Relaxed point defects in Pt3GaGe5 (Pmn21)

Each is one defect in a periodic cell, named by the atoms that it adds and removes. Nearby atoms may have rearranged, and its site needn't be the most stable one. Unless it was free, the lattice is the bulk crystal's, which may come from another functional.

One interstitial H atom (Ga4Ge20HPt12), relaxed in r2SCAN with the lattice free:
37
Lattice="0 -5.8665 -6.2046 -8.8098 5.8764 -0.0093 -17.6197 23.5055 -0.0372" pbc="T T T"
Pt -5.925 -1.502 -6.187
Pt -8.828 4.342 -6.2
Pt -11.752 4.401 -6.21
Pt -14.714 10.277 -6.219
Pt -20.541 16.127 -6.215
Ge -13.224 8.353 -5.515
Ge -16.209 14.207 -5.457
Ge -22.052 20.106 -5.533
Ge -1.537 -3.426 -5.41
Ge -7.31 2.45 -5.419
Ge -10.257 8.331 -5.447
Ga -17.638 17.474 -4.235
Ge -2.954 -0.477 -3.891
Ga -8.828 5.442 -3.908
Ge -14.702 11.275 -3.91
Ge -11.762 11.277 -3.892
Ge -23.514 23.029 -3.911
H -17.638 16.09 -3.264
Pt -13.232 13.233 -3.165
Pt -4.424 1.48 -3.146
Pt -10.353 7.349 -3.116
Pt -16.113 13.226 -3.125
Pt -19.162 19.121 -3.11
Pt -24.923 24.997 -3.12
Ge -14.674 15.178 -2.352
Ge -17.638 21.004 -2.445
Ge -5.875 3.429 -2.321
Ge -11.792 9.302 -2.343
Ge -20.591 21.058 -2.349
Ge -8.828 9.046 -2.158
Ge -1.559 0.465 -0.795
Ge -7.287 6.341 -0.804
Ga -13.225 12.189 -0.815
Ge -10.286 12.201 -0.795
Ge -16.18 18.077 -0.805
Ga -22.051 23.942 -0.833
Pt -17.638 22.072 -0.148
